Relaxed structures: P63mc Ru7B3(0001) on Fm-3m CaF2(111)

1 cell of Ru7B3(0001) on 4 of CaF2(111), with [2-1-10] along [10-1]; the film is strained by +3.0% and +3.0% in the plane and −2.3% along its normal. The learned potential PET-MAD placed the film on the substrate, for up to three pairs of terminations. DFT then relaxed up to 6 Å on each side of the interface, with the rest of the substrate held and the rest of the film rigid, and the same atoms of each slab alone.

The interface (15 B, 24 Ca, 48 F and 35 Ru atoms), relaxed in r2SCAN+rVV10:
122
Lattice="7.6747 0 0 -3.8374 6.6465 0 0 0 43.2" pbc="T T F"
F 0.004 0.002 7.014
F 3.842 0.002 7.014
F -1.914 3.325 7.014
F 1.923 3.325 7.014
Ca 1.921 1.106 7.823
Ca 5.758 1.106 7.823
Ca 0.002 4.429 7.823
Ca 3.839 4.429 7.823
F 0.004 2.216 8.613
F 3.842 2.216 8.613
F -1.914 5.539 8.613
F 1.923 5.539 8.613
F 1.919 1.107 10.156
F 5.756 1.107 10.156
F 0 4.431 10.156
F 3.838 4.431 10.156
Ca -0.004 2.215 10.94
Ca 3.834 2.215 10.94
Ca -1.922 5.538 10.94
Ca 1.915 5.538 10.94
F 1.919 3.322 11.728
F 5.756 3.322 11.728
F 0 6.645 11.728
F 3.838 6.645 11.728
F 0 2.216 13.299
F 3.837 2.216 13.299
F -1.919 5.539 13.299
F 1.919 5.539 13.299
Ca 0 0 14.082
Ca 3.837 0 14.082
Ca -1.919 3.323 14.082
Ca 1.919 3.323 14.082
F 1.919 1.108 14.866
F 5.756 1.108 14.866
F 0 4.431 14.866
F 3.837 4.431 14.866
F 0 0 16.432
F 3.837 0 16.432
F -1.919 3.323 16.432
F 1.919 3.323 16.432
Ca 1.919 1.108 17.216
Ca 5.756 1.108 17.216
Ca 0 4.431 17.216
Ca 3.837 4.431 17.216
F 0 2.216 17.999
F 3.837 2.216 17.999
F -1.919 5.539 17.999
F 1.919 5.539 17.999
F 1.918 1.096 19.563
F 5.756 1.108 19.556
F -0.011 4.438 19.563
F 3.848 4.437 19.563
Ca -0.008 2.211 20.331
Ca 3.845 2.211 20.331
Ca 1.918 5.549 20.331
Ca -1.919 5.539 20.374
F 3.839 0.002 21.147
F 7.672 0.002 21.147
F 1.918 3.324 21.058
F 5.756 3.321 21.148
F 0.018 2.227 22.654
F 3.818 2.228 22.654
F -1.919 5.54 22.734
F 1.918 5.518 22.654
Ca 1.918 3.325 23.34
Ca 3.875 0.023 23.502
Ca 7.636 0.023 23.502
Ca 5.755 3.28 23.502
F 5.755 1.109 24.092
F 1.918 1.143 24.154
F 0.029 4.415 24.154
F 3.807 4.415 24.154
Ru 1.916 1.693 26.24
Ru 0.502 4.144 26.24
Ru 3.331 4.143 26.24
Ru -1.92 5.542 26.692
B 0.16 2.312 27.208
B 3.673 2.313 27.21
B 1.917 5.355 27.208
Ru 4.227 0.229 27.326
Ru 7.281 0.23 27.326
Ru 5.755 2.875 27.325
Ru 1.917 3.327 28.362
Ru 1.916 0.698 28.518
Ru -0.361 4.642 28.519
Ru 4.194 4.641 28.518
Ru -0.474 1.946 29.414
Ru 4.304 1.95 29.415
Ru 1.916 6.088 29.414
B -1.921 3.612 29.594
B -3.594 6.508 29.592
B -0.249 6.509 29.592
Ru 1.913 1.665 30.815
Ru 0.478 4.162 30.816
Ru 3.357 4.157 30.815
Ru -1.922 5.543 30.758
Ru 4.309 0.287 31.62
Ru 7.19 0.275 31.621
Ru 5.762 2.772 31.622
B 0.252 2.373 31.936
B 3.576 2.362 31.934
B 1.922 5.249 31.935
Ru 1.914 0.61 33.095
Ru 1.913 3.329 33.113
Ru -0.435 4.688 33.096
Ru 4.27 4.683 33.095
Ru -0.473 1.947 33.914
Ru 4.304 1.95 33.915
Ru 1.915 6.084 33.914
B -1.919 3.628 34.158
B -3.583 6.498 34.155
B -0.261 6.503 34.157
Ru -1.92 5.545 35.341
Ru 1.916 1.587 35.475
Ru 0.411 4.198 35.476
Ru 3.424 4.197 35.476
Ru 4.315 0.279 36.011
Ru 7.195 0.278 36.009
Ru 5.754 2.775 36.011
B 0.146 2.304 36.193
B 3.689 2.304 36.193
B 1.919 5.372 36.193

The strained slab of P63mc Ru7B3(0001) alone (15 B and 35 Ru atoms), relaxed in r2SCAN+rVV10:
50
Lattice="7.6747 0 0 -3.8374 6.6465 0 0 0 23.04" pbc="T T F"
Ru 1.912 1.69 6.559
Ru 0.497 4.146 6.561
Ru 3.331 4.147 6.56
Ru -1.923 5.543 6.911
B 0.159 2.314 7.504
B 3.668 2.315 7.506
B 1.915 5.355 7.504
Ru 4.263 0.253 7.598
Ru 7.24 0.252 7.601
Ru 5.751 2.83 7.597
Ru 1.913 3.328 8.703
Ru 1.914 0.673 8.803
Ru -0.387 4.656 8.803
Ru 4.212 4.654 8.803
Ru -0.465 1.955 9.699
Ru 4.292 1.956 9.699
Ru 1.912 6.074 9.7
B -1.924 3.612 9.886
B -3.598 6.509 9.883
B -0.252 6.51 9.884
Ru -1.925 5.544 11.045
Ru 1.91 1.665 11.095
Ru 0.475 4.162 11.096
Ru 3.354 4.157 11.095
Ru 4.306 0.287 11.905
Ru 7.187 0.275 11.905
Ru 5.759 2.772 11.906
B 0.25 2.374 12.22
B 3.573 2.362 12.219
B 1.919 5.249 12.219
Ru 1.911 0.61 13.379
Ru 1.91 3.329 13.398
Ru -0.438 4.688 13.38
Ru 4.267 4.684 13.379
Ru -0.475 1.948 14.198
Ru 4.301 1.95 14.199
Ru 1.912 6.084 14.198
B -1.921 3.628 14.442
B -3.586 6.498 14.439
B -0.264 6.504 14.441
Ru -1.923 5.545 15.625
Ru 1.913 1.588 15.759
Ru 0.408 4.198 15.761
Ru 3.421 4.197 15.761
Ru 4.313 0.279 16.295
Ru 7.192 0.279 16.293
Ru 5.751 2.775 16.295
B 0.143 2.304 16.477
B 3.686 2.305 16.477
B 1.917 5.372 16.478

The interface (15 B, 24 Ca, 48 F and 35 Ru atoms), relaxed in r2SCAN+rVV10:
122
Lattice="7.6747 0 0 -3.8374 6.6465 0 0 0 43.2" pbc="T T F"
F 0.004 0.002 6.925
F 3.842 0.002 6.925
F -1.914 3.325 6.925
F 1.923 3.325 6.925
Ca 1.921 1.106 7.734
Ca 5.758 1.106 7.734
Ca 0.002 4.429 7.734
Ca 3.839 4.429 7.734
F 0.004 2.216 8.524
F 3.842 2.216 8.524
F -1.914 5.539 8.524
F 1.923 5.539 8.524
F 1.919 1.107 10.066
F 5.756 1.107 10.066
F 0 4.431 10.066
F 3.838 4.431 10.066
Ca -0.004 2.215 10.85
Ca 3.834 2.215 10.85
Ca -1.922 5.538 10.85
Ca 1.915 5.538 10.85
F 1.919 3.322 11.639
F 5.756 3.322 11.639
F 0 6.645 11.639
F 3.838 6.645 11.639
F 0 2.216 13.21
F 3.837 2.216 13.21
F -1.919 5.539 13.21
F 1.919 5.539 13.21
Ca 0 0 13.993
Ca 3.837 0 13.993
Ca -1.919 3.323 13.993
Ca 1.919 3.323 13.993
F 1.919 1.108 14.777
F 5.756 1.108 14.777
F 0 4.431 14.777
F 3.837 4.431 14.777
F 0 0 16.343
F 3.837 0 16.343
F -1.919 3.323 16.343
F 1.919 3.323 16.343
Ca 1.919 1.108 17.126
Ca 5.756 1.108 17.126
Ca 0 4.431 17.126
Ca 3.837 4.431 17.126
F 0 2.216 17.91
F 3.837 2.216 17.91
F -1.919 5.539 17.91
F 1.919 5.539 17.91
F 1.912 1.112 19.474
F 5.762 1.112 19.474
F -0.001 4.424 19.474
F 3.837 4.431 19.47
Ca -0.001 2.216 20.26
Ca 3.837 2.213 20.251
Ca -1.917 5.541 20.251
Ca 1.915 5.541 20.251
F 3.836 0.001 21.017
F 1.926 3.329 21.042
F 5.746 3.329 21.043
F 3.836 6.637 21.042
F -0.001 2.217 22.591
F 3.835 2.157 22.585
F -1.869 5.57 22.585
F 1.865 5.57 22.585
Ca 3.835 0.001 23.384
Ca 1.94 3.338 23.366
Ca 5.731 3.338 23.367
Ca 3.835 6.621 23.366
F 3.836 4.432 23.91
F 1.917 1.109 24.127
F 5.753 1.109 24.126
F -0.002 4.434 24.126
Ru 1.405 1.405 26.259
Ru 6.263 1.406 26.259
Ru -0.004 3.845 26.259
B 2.145 3.458 26.419
B 5.521 3.46 26.419
B 3.833 6.383 26.419
Ru 3.834 1.927 27.128
Ru -1.671 5.687 27.129
Ru 1.663 5.687 27.132
Ru 3.832 4.434 27.373
Ru -0.002 0.609 28.345
B 2.206 0.942 28.281
B 5.462 0.943 28.282
Ru -1.4 3.024 28.346
Ru 1.391 3.021 28.345
B -0.004 4.769 28.282
Ru 3.834 0.003 29.424
Ru 3.833 2.687 29.551
Ru -2.328 5.307 29.551
Ru 2.319 5.308 29.554
Ru 1.492 1.354 30.455
Ru 6.178 1.357 30.455
Ru -0.004 3.939 30.455
B 2.168 3.473 30.658
B 5.498 3.473 30.657
B 3.833 6.357 30.656
Ru 3.833 4.435 31.81
Ru 3.83 1.644 31.852
Ru -1.425 5.827 31.854
Ru 1.413 5.83 31.854
Ru -0.006 0.558 32.65
Ru 1.434 3.048 32.652
Ru -1.443 3.05 32.652
B 2.132 0.982 33.014
B 5.525 0.983 33.021
B -0.003 4.693 33.021
Ru 3.823 0.008 34.072
Ru 3.836 2.905 34.132
Ru -2.523 5.194 34.131
Ru 2.519 5.193 34.126
Ru 1.429 1.39 34.962
Ru 6.242 1.395 34.959
Ru -0.005 3.867 34.962
B 2.087 3.426 35.541
B 5.58 3.427 35.547
B 3.831 6.449 35.543
Ru 3.839 1.492 36.208
Ru -1.3 5.897 36.207
Ru 1.304 5.893 36.2
Ru 3.828 4.433 36.273

The strained slab of P63mc Ru7B3(0001) alone (15 B and 35 Ru atoms), relaxed in r2SCAN+rVV10:
50
Lattice="7.6747 0 0 -3.8374 6.6465 0 0 0 23.04" pbc="T T F"
Ru 1.351 1.435 6.568
Ru 6.313 1.434 6.569
B 2.155 3.464 6.608
B 5.508 3.466 6.608
Ru -0.005 3.786 6.569
B 3.833 6.371 6.608
Ru 3.834 1.926 7.287
Ru -1.67 5.687 7.288
Ru 1.661 5.687 7.289
Ru 3.831 4.434 7.604
B 2.214 0.937 8.511
B 5.453 0.938 8.513
B -0.006 4.777 8.514
Ru -0.004 0.547 8.611
Ru -1.452 3.053 8.61
Ru 1.442 3.051 8.611
Ru 3.833 0.003 9.65
Ru 3.833 2.656 9.747
Ru -2.302 5.321 9.747
Ru 2.292 5.322 9.748
Ru 1.48 1.36 10.67
Ru 6.185 1.361 10.671
Ru -0.005 3.93 10.67
B 2.181 3.48 10.874
B 5.484 3.48 10.873
B 3.832 6.34 10.872
Ru 3.833 4.434 12.026
Ru 3.83 1.643 12.068
Ru -1.425 5.826 12.07
Ru 1.413 5.829 12.071
Ru -0.006 0.556 12.866
Ru -1.443 3.049 12.869
Ru 1.434 3.046 12.868
B 2.132 0.98 13.23
B 5.524 0.982 13.237
B -0.004 4.692 13.238
Ru 3.822 0.006 14.288
Ru 3.835 2.904 14.349
Ru -2.523 5.193 14.348
Ru 2.519 5.192 14.342
Ru 1.429 1.389 15.179
Ru 6.242 1.394 15.176
Ru -0.005 3.866 15.178
B 2.087 3.425 15.758
B 5.58 3.425 15.763
B 3.831 6.448 15.76
Ru 3.839 1.491 16.425
Ru -1.301 5.895 16.423
Ru 1.304 5.892 16.417
Ru 3.827 4.431 16.49
